Relaxed surfaces of BaLi4Se3 (R-3m)

Miller indices refer to the conventional cell with roughly a = 4.3 Å, c = 32.5 Å. A slab's termination, or an adsorbate's site, needn't be the most stable one. Unless it was free, the lattice is the bulk crystal's, which may come from another functional.

A (10-14) slab (3 Ba, 12 Li and 9 Se atoms), relaxed in r2SCAN+rVV10:
24
Lattice="4.3614 0 0 0 11.9907 0 0 0 24.8038" pbc="T T F"
Li 0 5.161 8.271
Li 2.181 1.567 8.527
Se 2.181 6.41 8.62
Ba 0 8.773 8.838
Se 0 2.798 9.11
Se 2.181 11.147 9.264
Li 2.181 4.104 9.86
Li 0 0.434 10.125
Li 2.181 6.737 11.246
Li 0 3.097 11.682
Se 0 8.048 11.976
Se 2.181 4.409 12.402
Ba 2.181 10.404 12.402
Se 0 0.77 12.828
Li 0 5.721 13.122
Li 2.181 2.081 13.558
Li 0 8.384 14.679
Li 2.181 4.714 14.943
Se 2.181 9.662 15.54
Se 0 6.02 15.694
Ba 0 0.045 15.966
Se 2.181 2.408 16.184
Li 2.181 7.251 16.277
Li 0 3.657 16.533

A (0001) slab (1 Ba, 4 Li and 3 Se atoms), relaxed in r2SCAN+rVV10 with the first 3 atoms held:
8
Lattice="4.3614 0 0 -2.1807 3.7771 0 0 0 24.9532" pbc="T T F"
Li 0 2.518 11.286
Se 2.181 1.259 12.134
Ba 0 0 14.17
Li 0 0 8.108
Se 0 2.518 8.705
Li 2.181 1.259 9.58
Se 0 2.518 16.241
Li 2.181 1.259 16.924

A (10-17) slab (4 Ba, 16 Li and 12 Se atoms), relaxed in r2SCAN+rVV10 with the first 13 atoms held:
32
Lattice="4.3614 0 0 -2.1807 14.0032 0 0 0 26.8331" pbc="T T F"
Ba 2.181 4.494 11.138
Li 2.181 8.32 11.28
Se 0 2.12 11.441
Li 2.181 11.248 12.149
Se 0 12.684 12.606
Li 0 0.118 13.063
Se 2.181 9.246 13.77
Li 0 3.046 13.932
Ba 0 6.872 14.073
Li 0 10.697 14.215
Se 2.181 4.497 14.377
Li 0 13.625 15.084
Se 0 1.059 15.541
Se 2.181 4.377 7.964
Ba 0 2.038 8.123
Li 0 5.666 8.388
Li 2.181 12.441 8.384
Se 0 13.714 8.488
Li 0 9.098 9.515
Se 2.181 10.365 9.751
Li 0 11.827 10.195
Se 0 6.908 10.757
Li 2.181 0.689 10.974
Li 2.181 2.525 15.984
Se 0 11.628 16.713
Li 2.181 5.447 16.826
Li 2.181 12.866 16.766
Ba 2.181 9.29 17.068
Se 0 6.942 17.285
Li 0 2.203 17.872
Se 2.181 3.427 18.364
Li 0 4.808 18.67

A (1 0 -1 10) slab (5 Ba, 20 Li and 15 Se atoms), relaxed in r2SCAN+rVV10:
40
Lattice="4.3614 0 0 0 16.6413 0 0 0 27.1139" pbc="T T F"
Se 0 15.441 7.912
Li 2.181 0.163 8.124
Ba 2.181 13.158 8.451
Li 2.181 3.773 8.684
Se 0 5.132 8.779
Li 2.181 6.432 9.071
Se 0 10.928 9.313
Li 2.181 9.769 9.572
Se 2.181 1.804 10.288
Li 0 3.336 10.575
Li 0 6.34 11.011
Ba 0 16.111 11.008
Se 2.181 7.862 11.197
Li 0 9.312 11.365
Li 0 12.324 11.53
Se 2.181 13.806 11.667
Se 0 4.647 12.924
Li 2.181 6.167 13.14
Li 2.181 9.191 13.47
Ba 2.181 2.353 13.557
Se 0 10.674 13.557
Li 2.181 12.156 13.644
Li 2.181 15.18 13.974
Se 0 0.059 14.19
Se 2.181 7.541 15.446
Li 0 9.023 15.584
Li 0 12.036 15.749
Se 2.181 13.486 15.916
Ba 0 5.236 16.106
Li 0 15.007 16.103
Li 0 1.37 16.539
Se 2.181 2.902 16.826
Li 2.181 11.578 17.542
Se 0 10.419 17.801
Li 2.181 14.915 18.043
Se 0 16.215 18.335
Li 2.181 0.933 18.43
Ba 2.181 8.189 18.663
Li 2.181 4.543 18.99
Se 0 5.906 19.202
